Relaxed structures from a DFT study of the reaction SiH4(g) → SiH3* + H* (dissociative adsorption; SiH3 goes to the N atom and H to the Al atom) at two bonded surface atoms (bare Al and bare N) on clean AlN(10-10)

They can include metastable forms and reference structures, such as a clean host or a free molecule. Learned potentials proposed many of the starting structures, and made any amorphous part.

A slab (Al48H20N48Si), relaxed in r2SCAN+rVV10 with the first 48 atoms held:
117
Lattice="12.4152 0 0 0 9.9456 0 0 0 25" pbc="T T F"
H 0 4.48 6
H 3.104 4.48 6
H 6.208 4.48 6
H 9.311 4.48 6
H 0 9.453 6
H 3.104 9.453 6
H 6.208 9.453 6
H 9.311 9.453 6
H 0 2.213 6.542
H 3.104 2.213 6.542
H 6.208 2.213 6.542
H 9.311 2.213 6.542
H 0 7.186 6.542
H 3.104 7.186 6.542
H 6.208 7.186 6.542
H 9.311 7.186 6.542
Al 0 0 7.501
Al 3.104 0 7.501
Al 6.208 0 7.501
Al 9.311 0 7.501
N 0 1.898 7.501
N 3.104 1.898 7.501
N 6.208 1.898 7.501
N 9.311 1.898 7.501
Al 0 4.973 7.501
Al 3.104 4.973 7.501
Al 6.208 4.973 7.501
Al 9.311 4.973 7.501
N 0 6.871 7.501
N 3.104 6.871 7.501
N 6.208 6.871 7.501
N 9.311 6.871 7.501
Al 1.552 2.486 8.397
Al 4.656 2.486 8.397
Al 7.76 2.486 8.397
Al 10.863 2.486 8.397
N 1.552 4.385 8.397
N 4.656 4.385 8.397
N 7.76 4.385 8.397
N 10.863 4.385 8.397
Al 1.552 7.459 8.397
Al 4.656 7.459 8.397
Al 7.76 7.459 8.397
Al 10.863 7.459 8.397
N 1.552 9.357 8.397
N 4.656 9.357 8.397
N 7.76 9.357 8.397
N 10.863 9.357 8.397
N 1.55 1.874 10.176
N 4.658 1.874 10.176
N 7.76 1.875 10.178
N 10.863 1.875 10.178
Al 1.551 4.94 10.194
Al 4.657 4.94 10.194
Al 7.759 4.939 10.198
Al 10.864 4.939 10.198
N 1.552 6.848 10.176
N 4.656 6.848 10.176
N 7.757 6.849 10.182
N 10.866 6.849 10.182
Al 1.551 9.909 10.196
Al 4.656 9.909 10.196
Al 7.759 9.909 10.197
Al 10.864 9.909 10.197
Al 0 2.482 11.044
Al 3.104 2.478 11.039
Al 6.208 2.482 11.044
Al 9.311 2.482 11.045
Al 9.311 7.454 11.047
N 0.001 4.367 11.092
N 3.104 4.361 11.08
N 6.206 4.367 11.092
N 9.311 4.366 11.091
Al 0.007 7.453 11.054
Al 3.104 7.456 11.05
Al 6.201 7.454 11.055
N 0 9.338 11.088
N 3.104 9.341 11.083
N 6.208 9.338 11.089
N 9.311 9.339 11.09
N 0 1.853 12.878
N 3.104 1.852 12.872
N 6.208 1.852 12.878
N 9.311 1.853 12.88
Al 3.104 4.925 12.936
N 0.008 6.827 12.894
N 3.104 6.826 12.864
N 6.199 6.827 12.894
N 9.312 6.826 12.884
Al 0.003 4.927 12.964
Al 6.204 4.927 12.964
Al 9.311 4.925 12.964
Al 0.005 9.895 12.958
Al 3.104 9.895 12.951
Al 6.202 9.895 12.959
Al 9.311 9.898 12.96
Al 1.554 2.59 13.516
Al 4.654 2.59 13.515
Al 7.758 2.593 13.521
Al 10.864 2.593 13.521
Al 7.757 7.567 13.523
Al 10.866 7.567 13.523
Al 1.565 7.558 13.564
Al 4.643 7.557 13.57
N 1.559 4.34 13.734
N 4.648 4.34 13.733
N 7.758 4.341 13.734
N 10.865 4.342 13.734
N 1.555 9.318 13.726
N 4.652 9.318 13.727
N 7.758 9.316 13.73
N 10.865 9.316 13.73
H 4.342 6.884 15.523
H 1.92 6.908 15.552
Si 3.136 6.5 16.33
H 3.128 5.053 16.585
H 3.164 7.324 17.556

A slab (Al48H20N48Si), relaxed in r2SCAN+rVV10 with the first 48 atoms held:
117
Lattice="12.4152 0 0 0 9.9456 0 0 0 25" pbc="T T F"
H 0 4.48 6
H 3.104 4.48 6
H 6.208 4.48 6
H 9.311 4.48 6
H 0 9.453 6
H 3.104 9.453 6
H 6.208 9.453 6
H 9.311 9.453 6
H 0 2.213 6.542
H 3.104 2.213 6.542
H 6.208 2.213 6.542
H 9.311 2.213 6.542
H 0 7.186 6.542
H 3.104 7.186 6.542
H 6.208 7.186 6.542
H 9.311 7.186 6.542
Al 0 0 7.501
Al 3.104 0 7.501
Al 6.208 0 7.501
Al 9.311 0 7.501
N 0 1.898 7.501
N 3.104 1.898 7.501
N 6.208 1.898 7.501
N 9.311 1.898 7.501
Al 0 4.973 7.501
Al 3.104 4.973 7.501
Al 6.208 4.973 7.501
Al 9.311 4.973 7.501
N 0 6.871 7.501
N 3.104 6.871 7.501
N 6.208 6.871 7.501
N 9.311 6.871 7.501
Al 1.552 2.486 8.397
Al 4.656 2.486 8.397
Al 7.76 2.486 8.397
Al 10.863 2.486 8.397
N 1.552 4.385 8.397
N 4.656 4.385 8.397
N 7.76 4.385 8.397
N 10.863 4.385 8.397
Al 1.552 7.459 8.397
Al 4.656 7.459 8.397
Al 7.76 7.459 8.397
Al 10.863 7.459 8.397
N 1.552 9.357 8.397
N 4.656 9.357 8.397
N 7.76 9.357 8.397
N 10.863 9.357 8.397
N 1.552 1.875 10.178
N 4.656 1.875 10.178
N 7.76 1.875 10.179
N 10.863 1.875 10.178
Al 1.552 4.938 10.196
Al 4.655 4.939 10.197
Al 7.759 4.937 10.197
Al 10.864 4.939 10.197
N 1.552 6.847 10.176
N 4.653 6.849 10.179
N 7.759 6.848 10.178
N 10.866 6.849 10.179
Al 1.552 9.909 10.196
Al 4.655 9.909 10.197
Al 7.76 9.91 10.198
Al 10.864 9.909 10.197
Al 0 2.482 11.044
Al 3.104 2.482 11.044
Al 6.207 2.482 11.045
Al 9.312 2.482 11.045
Al 6.207 7.454 11.044
Al 9.312 7.454 11.044
N 0 4.365 11.088
N 3.104 4.366 11.088
N 6.207 4.366 11.089
N 9.312 4.366 11.089
Al 0.006 7.454 11.053
Al 3.098 7.453 11.053
N 0 9.339 11.087
N 3.104 9.339 11.087
N 6.207 9.339 11.09
N 9.312 9.339 11.09
N -0.001 1.851 12.878
N 3.105 1.851 12.878
N 6.207 1.852 12.881
N 9.312 1.852 12.881
N 0.003 6.828 12.88
N 3.1 6.828 12.881
N 6.208 6.825 12.879
N 9.31 6.825 12.879
Al 0 4.928 12.958
Al 3.103 4.928 12.959
Al 6.207 4.925 12.96
Al 9.312 4.925 12.96
Al 0.006 9.894 12.955
Al 3.098 9.894 12.954
Al 6.206 9.897 12.961
Al 9.313 9.897 12.962
Al 1.552 2.592 13.517
Al 4.654 2.594 13.521
Al 7.76 2.593 13.523
Al 10.865 2.594 13.521
Al 4.654 7.565 13.516
Al 7.759 7.567 13.522
Al 10.865 7.564 13.516
Al 1.551 7.542 13.593
N 1.552 4.339 13.727
N 4.655 4.342 13.73
N 7.759 4.342 13.729
N 10.864 4.343 13.73
N 1.552 9.316 13.734
N 4.652 9.314 13.731
N 7.76 9.316 13.731
N 10.867 9.314 13.732
H 1.533 6.944 15.404
H 0.352 8.822 16.429
H 2.854 8.759 16.364
Si 1.586 8.02 16.487
H 1.596 7.162 17.701
